Relaxed point defects in Sc3IrSi2Ga3 (P-62m)

Each is one defect in a periodic cell, named by the atoms that it adds and removes. Nearby atoms may have rearranged, and its site needn't be the most stable one. Unless it was free, the lattice is the bulk crystal's, which may come from another functional.

One interstitial H atom (Ga6HIr2Sc6Si4), relaxed in r2SCAN with the lattice free:
19
Lattice="-3.2999 -5.7157 0 6.5999 0 0 0 0 8.1111" pbc="T T T"
Sc -0.559 -5.694 0.009
Ir 3.31 -5.681 0.028
Sc 1.957 -3.31 0.009
Sc 5.234 -2.324 0.009
Si 0.01 -3.776 1.988
Ga 1.69 -5.672 2.05
Ga -2.472 -4.282 2.05
Si 3.31 -1.871 2.05
Ga 0.813 -1.373 2.05
Sc -0.557 -5.691 4.079
Ir 3.31 -5.681 4.076
Sc 1.953 -3.31 4.079
Sc 5.235 -2.327 4.079
H 0.01 -3.776 4.446
Ga 1.699 -5.688 6.11
Ga 4.111 -4.282 6.11
Si 3.31 -1.871 6.098
Ga 0.822 -1.358 6.11
Si 0.01 -3.776 6.213
